Relaxed structures: P63/mmc Tc(10-10) on Fm-3m TiC(100)

8 cells of Tc(10-10) on 10 of TiC(100), with [0001] along [001]; the film is strained by −1.1% and −1.2% in the plane and +1.4% along its normal. The learned potential PET-MAD placed the film on the substrate, for up to three pairs of terminations. DFT then relaxed up to 6 Å on each side of the interface, with the rest of the substrate held and the rest of the film rigid, and the same atoms of each slab alone.

The interface (C60Tc80Ti60), relaxed in r2SCAN+rVV10:
200
Lattice="3.0589 3.0589 0 -15.2945 15.2945 0 0 0 36" pbc="T T F"
C -0.001 3.059 6.503
C 3.058 3.059 6.503
C -3.06 6.118 6.503
C -0.001 6.118 6.503
C -6.119 9.177 6.503
C -3.06 9.177 6.503
C -9.178 12.236 6.503
C -6.119 12.236 6.503
C -12.236 15.295 6.503
C -9.178 15.295 6.503
Ti 1.528 1.53 6.604
Ti -1.531 4.589 6.604
Ti 1.528 4.589 6.604
Ti -4.59 7.648 6.604
Ti -1.531 7.648 6.604
Ti -7.649 10.707 6.604
Ti -4.59 10.707 6.604
Ti -10.708 13.766 6.604
Ti -7.649 13.766 6.604
Ti -10.708 16.825 6.604
Ti -0.001 0.002 8.693
C 1.528 1.529 8.677
Ti -3.06 3.061 8.693
Ti -0.001 3.061 8.693
C -1.531 4.588 8.677
C 1.528 4.588 8.677
Ti -6.119 6.12 8.693
Ti -3.06 6.12 8.693
C -4.59 7.647 8.677
C -1.531 7.647 8.677
Ti -9.178 9.178 8.693
Ti -6.119 9.178 8.693
C -7.649 10.706 8.677
C -4.59 10.706 8.677
Ti -12.237 12.237 8.693
Ti -9.178 12.237 8.693
C -10.708 13.764 8.677
C -7.649 13.764 8.677
Ti -12.237 15.296 8.693
C -10.708 16.823 8.677
Ti -1.531 1.532 10.838
Ti 1.528 1.532 10.838
C 0 3.058 10.83
C 3.059 3.058 10.83
Ti -4.589 4.591 10.838
Ti -1.53 4.591 10.838
C -3.059 6.117 10.83
C 0 6.117 10.83
Ti -7.648 7.649 10.838
Ti -4.589 7.649 10.838
C -6.118 9.176 10.83
C -3.059 9.176 10.83
Ti -10.707 10.708 10.838
Ti -7.648 10.708 10.838
C -9.177 12.235 10.83
C -6.118 12.235 10.83
Ti -13.766 13.767 10.838
Ti -10.707 13.767 10.838
C -12.236 15.294 10.83
C -9.177 15.294 10.83
C -1.525 1.526 13.002
C 1.531 1.528 13.021
Ti -3.058 3.061 12.987
Ti -0.003 3.06 12.982
Ti 3.055 3.062 12.974
C -4.593 4.595 13.002
C -1.533 4.587 12.99
Ti -3.059 6.116 12.982
C -7.646 7.646 13.021
C -4.591 7.651 13.021
Ti -9.178 9.18 12.982
Ti -6.12 9.181 12.974
Ti -3.057 9.174 12.974
C -10.704 10.71 12.99
C -7.644 10.702 13.002
Ti -12.233 12.236 12.982
Ti -9.179 12.235 12.987
C -13.768 13.768 13.021
C -10.712 13.77 13.002
Ti -12.232 15.293 12.974
Ti -1.513 1.527 15.127
C 0.015 3.05 15.149
Ti -4.592 4.606 15.127
Ti -1.537 4.582 15.107
C -3.069 6.135 15.149
C -0.006 6.113 15.136
Ti -7.635 7.647 15.084
Ti -4.602 7.649 15.084
Ti -10.7 10.714 15.107
Ti -7.645 10.69 15.127
C -9.172 12.242 15.136
C -6.109 12.221 15.149
Ti -13.767 13.779 15.084
Ti -10.723 13.769 15.127
C -9.193 15.305 15.149
Ti -13.764 16.812 15.084
C -6.102 9.172 15.213
C -3.076 9.183 15.214
C -12.242 15.312 15.214
C -12.231 18.338 15.213
Ti -0.014 3.146 17.21
Ti -2.973 6.105 17.211
Ti -0.032 6.086 17.194
Ti -9.145 12.268 17.194
Ti -6.204 12.25 17.21
Ti -9.163 15.209 17.211
Ti 2.976 3.046 17.311
C -1.557 4.562 17.292
Ti -3.073 9.096 17.311
Ti -6.104 9.26 17.311
C -10.679 10.735 17.292
Ti -12.154 15.309 17.311
C -1.528 1.529 17.411
C -4.59 4.591 17.414
C -7.646 10.705 17.41
C -10.709 13.768 17.413
C 1.468 1.572 17.901
C -4.548 7.588 17.902
C -7.69 7.71 17.901
C -13.705 13.725 17.901
Tc -0.397 1.83 19.316
Tc -2.057 4.066 19.299
Tc -4.291 5.727 19.317
Tc -7.947 9.575 19.316
Tc -10.183 11.234 19.299
Tc -11.843 13.469 19.316
Tc -6.119 7.65 19.388
Tc -13.767 15.297 19.388
Tc 2.068 2.46 20.083
Tc 0.259 4.48 20.093
Tc -1.64 6.382 20.091
Tc -3.661 8.191 20.084
Tc -5.518 10.17 20.082
Tc -7.537 11.979 20.094
Tc -9.439 13.877 20.092
Tc -11.248 15.897 20.083
Tc -1.309 2.916 21.635
Tc -3.207 4.816 21.636
Tc -9.033 10.486 21.636
Tc -10.932 12.385 21.636
Tc 0.559 0.956 21.694
Tc -5.167 6.683 21.694
Tc -7.073 8.619 21.694
Tc -12.799 14.345 21.694
Tc 1.168 3.467 22.414
Tc -0.75 5.373 22.422
Tc -2.655 7.291 22.413
Tc -4.59 9.18 22.407
Tc -6.525 11.07 22.414
Tc -8.43 12.987 22.422
Tc -10.348 14.892 22.414
Tc -12.238 16.827 22.407
Tc -0.377 1.932 24.027
Tc -2.285 3.838 24.025
Tc -4.19 5.745 24.027
Tc -6.119 7.65 24.03
Tc -8.049 9.555 24.027
Tc -9.954 11.463 24.025
Tc -11.862 13.368 24.027
Tc -13.767 15.298 24.03
Tc 2.103 2.488 24.823
Tc 0.191 4.4 24.823
Tc -1.721 6.311 24.823
Tc -3.633 8.223 24.823
Tc -5.545 10.135 24.823
Tc -7.457 12.047 24.823
Tc -9.368 13.959 24.823
Tc -11.28 15.871 24.823
Tc 0.571 0.96 26.43
Tc -1.341 2.872 26.43
Tc -3.253 4.783 26.43
Tc -5.165 6.695 26.43
Tc -7.076 8.607 26.43
Tc -8.988 10.519 26.43
Tc -10.9 12.431 26.43
Tc -12.812 14.342 26.43
Tc 1.147 3.448 27.259
Tc -0.765 5.36 27.259
Tc -2.677 7.272 27.259
Tc -4.589 9.183 27.259
Tc -6.5 11.095 27.259
Tc -8.412 13.007 27.259
Tc -10.324 14.919 27.259
Tc -12.236 16.831 27.259
Tc -0.381 1.916 28.799
Tc -2.293 3.828 28.799
Tc -4.205 5.739 28.799
Tc -6.117 7.651 28.799
Tc -8.029 9.563 28.799
Tc -9.94 11.475 28.799
Tc -11.852 13.387 28.799
Tc -13.764 15.298 28.799
Tc 2.106 2.494 29.514
Tc 0.194 4.406 29.514
Tc -1.718 6.318 29.514
Tc -3.63 8.229 29.514
Tc -5.542 10.141 29.514
Tc -7.454 12.053 29.514
Tc -9.365 13.965 29.514
Tc -11.277 15.877 29.514

The strained slab of P63/mmc Tc(10-10) alone (Tc80), relaxed in r2SCAN+rVV10:
80
Lattice="3.0589 3.0589 0 -15.2945 15.2945 0 0 0 24" pbc="T T F"
Tc -0.385 1.913 6.957
Tc -2.296 3.825 6.957
Tc -4.208 5.737 6.957
Tc -6.12 7.648 6.957
Tc -8.032 9.56 6.957
Tc -9.943 11.472 6.957
Tc -11.855 13.384 6.957
Tc -13.767 15.296 6.957
Tc 2.101 2.486 7.666
Tc 0.189 4.398 7.666
Tc -1.723 6.31 7.666
Tc -3.635 8.222 7.666
Tc -5.547 10.134 7.666
Tc -7.459 12.046 7.666
Tc -9.37 13.957 7.666
Tc -11.282 15.869 7.666
Tc 0.571 0.957 9.206
Tc -1.341 2.869 9.206
Tc -3.252 4.781 9.206
Tc -5.164 6.693 9.206
Tc -7.076 8.604 9.206
Tc -8.988 10.516 9.206
Tc -10.899 12.428 9.206
Tc -12.811 14.34 9.205
Tc 1.145 3.443 10.008
Tc -0.767 5.354 10.008
Tc -2.679 7.266 10.008
Tc -4.59 9.178 10.008
Tc -6.502 11.09 10.008
Tc -8.414 13.002 10.008
Tc -10.326 14.913 10.008
Tc -12.238 16.825 10.008
Tc -0.385 1.914 11.608
Tc -2.297 3.825 11.608
Tc -4.209 5.737 11.608
Tc -6.12 7.649 11.608
Tc -8.032 9.561 11.608
Tc -9.944 11.473 11.608
Tc -11.856 13.384 11.608
Tc -13.768 15.296 11.608
Tc 2.101 2.487 12.4
Tc 0.19 4.398 12.4
Tc -1.722 6.31 12.4
Tc -3.634 8.222 12.4
Tc -5.546 10.134 12.4
Tc -7.458 12.046 12.4
Tc -9.37 13.957 12.4
Tc -11.281 15.869 12.4
Tc 0.57 0.959 14.006
Tc -1.342 2.87 14.006
Tc -3.254 4.782 14.006
Tc -5.166 6.694 14.006
Tc -7.078 8.606 14.006
Tc -8.989 10.518 14.006
Tc -10.901 12.429 14.006
Tc -12.813 14.341 14.006
Tc 1.146 3.447 14.835
Tc -0.766 5.359 14.835
Tc -2.678 7.27 14.835
Tc -4.59 9.182 14.835
Tc -6.502 11.094 14.835
Tc -8.414 13.006 14.835
Tc -10.325 14.918 14.835
Tc -12.237 16.829 14.835
Tc -0.382 1.914 16.376
Tc -2.294 3.826 16.376
Tc -4.206 5.738 16.376
Tc -6.118 7.65 16.376
Tc -8.03 9.562 16.376
Tc -9.942 11.473 16.376
Tc -11.853 13.385 16.376
Tc -13.765 15.297 16.376
Tc 2.104 2.493 17.09
Tc 0.192 4.404 17.09
Tc -1.719 6.316 17.09
Tc -3.631 8.228 17.09
Tc -5.543 10.14 17.09
Tc -7.455 12.052 17.09
Tc -9.367 13.964 17.09
Tc -11.278 15.875 17.09
